Relaxed surfaces of Fe2RuPd (Fm-3m)

Miller indices refer to the conventional cell with roughly a = 6.0 Å. A slab's termination, or an adsorbate's site, needn't be the most stable one. Unless it was free, the lattice is the bulk crystal's, which may come from another functional.

A (110) slab (12 Fe, 6 Pd and 6 Ru atoms), relaxed in r2SCAN:
24
Lattice="4.2813 0 0 0 5.865 0 0 0 25.1234" pbc="T T F"
Pd 2.141 0 7.202
Fe 0 1.498 7.207
Fe 0 4.367 7.207
Ru 2.141 2.933 7.382
Ru 0 0 9.322
Fe 2.141 1.442 9.337
Fe 2.141 4.423 9.337
Pd 0 2.932 9.389
Pd 2.141 0 11.508
Fe 0 1.452 11.489
Ru 2.141 2.933 11.492
Fe 0 4.413 11.489
Ru 0 0 13.631
Fe 2.141 1.481 13.635
Pd 0 2.932 13.615
Fe 2.141 4.384 13.635
Pd 2.141 0 15.735
Fe 0 1.491 15.786
Ru 2.141 2.933 15.801
Fe 0 4.374 15.786
Ru 0 0 17.741
Fe 2.141 1.434 17.916
Pd 0 2.933 17.921
Fe 2.141 4.431 17.916

A (111) slab (16 Fe, 8 Pd and 8 Ru atoms), relaxed in r2SCAN with the first 12 atoms held:
32
Lattice="4.2813 0 0 0 7.2614 0 0 0 27.3876" pbc="T T F"
Fe 2.141 1.029 11.533
Fe 0 4.659 11.533
Ru 0 2.213 12.397
Ru 2.141 5.844 12.397
Fe 2.141 3.397 13.262
Fe 0 7.028 13.262
Pd 2.141 0.951 14.126
Pd 0 4.581 14.126
Fe 0 2.135 14.991
Fe 2.141 5.766 14.991
Ru 2.141 3.319 15.855
Ru 0 6.95 15.855
Pd 0 2.384 7.308
Pd 2.141 6.015 7.308
Fe 2.141 3.542 8.085
Fe 0 7.173 8.085
Ru 2.141 1.105 8.968
Ru 0 4.736 8.968
Fe 0 2.292 9.789
Fe 2.141 5.923 9.789
Pd 2.141 3.467 10.684
Pd 0 7.098 10.684
Fe 2.141 0.878 16.711
Fe 0 4.508 16.711
Pd 0 2.081 17.55
Pd 2.141 5.712 17.55
Fe 2.141 3.271 18.584
Fe 0 6.901 18.584
Ru 2.141 0.85 19.21
Ru 0 4.48 19.21
Fe 0 2.06 20.063
Fe 2.141 5.69 20.063

A (331) slab (32 Fe, 16 Pd and 16 Ru atoms, net moment 0.7 μB), relaxed in r2SCAN:
64
Lattice="4.2813 0 0 0 18.1085 0 0 0 25.5132" pbc="T T F"
Pd 2.141 16.69 7.31
Fe 0 18.052 7.64
Fe 2.141 8.922 7.725
Ru 2.141 1.314 8.105
Ru 0 10.336 8.122
Fe 2.141 11.762 8.249
Fe 0 2.752 8.253
Pd 0 13.248 8.548
Pd 2.141 4.199 8.596
Fe 0 5.655 8.89
Fe 2.141 14.67 8.905
Ru 0 16.083 9.316
Ru 2.141 7.008 9.369
Fe 0 8.368 9.518
Fe 2.141 17.498 9.664
Pd 0 0.844 10.063
Pd 2.141 9.851 10.068
Fe 2.141 2.296 10.337
Fe 0 11.337 10.317
Ru 0 3.715 10.64
Ru 2.141 12.733 10.631
Fe 2.141 5.086 11.023
Fe 0 14.142 10.962
Pd 0 6.513 11.382
Pd 2.141 15.553 11.382
Fe 2.141 7.922 11.73
Fe 0 16.987 11.713
Ru 0 9.381 12.044
Ru 2.141 0.334 12.089
Fe 0 1.778 12.435
Fe 2.141 10.814 12.428
Pd 0 12.227 12.739
Pd 2.141 3.163 12.774
Fe 0 4.576 13.086
Fe 2.141 13.613 13.078
Ru 0 15.057 13.424
Ru 2.141 6.01 13.469
Fe 0 7.468 13.783
Fe 2.141 16.512 13.8
Pd 2.141 8.878 14.131
Pd 0 17.946 14.131
Fe 0 10.305 14.491
Fe 2.141 1.248 14.551
Ru 0 2.658 14.882
Ru 2.141 11.675 14.873
Fe 2.141 4.053 15.196
Fe 0 13.095 15.176
Pd 0 5.539 15.446
Pd 2.141 14.546 15.451
Fe 0 16.001 15.849
Fe 2.141 7.022 15.995
Ru 0 8.382 16.144
Ru 2.141 17.416 16.198
Fe 0 0.72 16.609
Fe 2.141 9.735 16.623
Pd 0 11.192 16.917
Pd 2.141 2.143 16.965
Fe 0 3.629 17.265
Fe 2.141 12.639 17.26
Ru 2.141 5.055 17.392
Ru 0 14.077 17.409
Fe 0 6.469 17.788
Fe 2.141 15.447 17.873
Pd 0 16.809 18.204

A (210) slab (32 Fe, 16 Pd and 16 Ru atoms), relaxed in r2SCAN:
64
Lattice="6.0547 0 0 0 13.2005 0 0 0 25.1805" pbc="T T F"
Pd 3.027 13.179 7.295
Ru 0 13.099 7.466
Fe 1.448 11.195 7.886
Fe 4.607 11.195 7.886
Fe 1.511 4.508 7.989
Fe 4.544 4.508 7.989
Pd 0 2.559 8.421
Pd 3.027 9.243 8.55
Ru 3.027 2.659 8.642
Ru 0 9.254 8.715
Fe 1.512 0.645 9.234
Fe 4.542 0.645 9.234
Fe 1.464 7.258 9.152
Fe 4.591 7.258 9.152
Ru 0 5.27 9.84
Pd 3.027 5.314 9.856
Ru 3.027 11.837 9.882
Pd 0 11.825 9.97
Fe 1.496 3.235 10.535
Fe 4.559 3.235 10.535
Fe 1.532 9.83 10.573
Fe 4.522 9.83 10.573
Ru 0 1.213 11.245
Ru 3.027 7.798 11.199
Pd 3.027 1.234 11.268
Pd 0 7.799 11.255
Fe 1.519 5.821 11.924
Fe 4.536 5.821 11.924
Fe 1.532 12.418 11.928
Fe 4.523 12.418 11.928
Pd 0 3.826 12.574
Ru 3.027 3.831 12.562
Ru 0 10.413 12.621
Pd 3.027 10.418 12.61
Fe 1.496 1.826 13.255
Fe 4.559 1.826 13.255
Fe 1.508 8.423 13.26
Fe 4.546 8.423 13.26
Pd 3.027 6.445 13.928
Pd 0 13.01 13.915
Ru 3.027 13.031 13.938
Ru 0 6.445 13.984
Fe 1.495 4.414 14.61
Fe 4.56 4.414 14.61
Fe 1.531 11.009 14.648
Fe 4.524 11.009 14.648
Pd 3.027 2.419 15.213
Ru 0 2.407 15.301
Pd 0 8.93 15.327
Ru 3.027 8.974 15.344
Fe 1.515 0.399 15.949
Fe 4.54 0.399 15.949
Fe 1.564 6.986 16.031
Fe 4.491 6.986 16.031
Ru 3.027 4.99 16.469
Ru 0 11.585 16.541
Pd 0 5.001 16.634
Pd 3.027 11.685 16.762
Fe 1.516 9.736 17.194
Fe 4.538 9.736 17.194
Fe 1.579 3.049 17.297
Fe 4.475 3.049 17.297
Ru 3.027 1.145 17.717
Pd 0 1.065 17.888
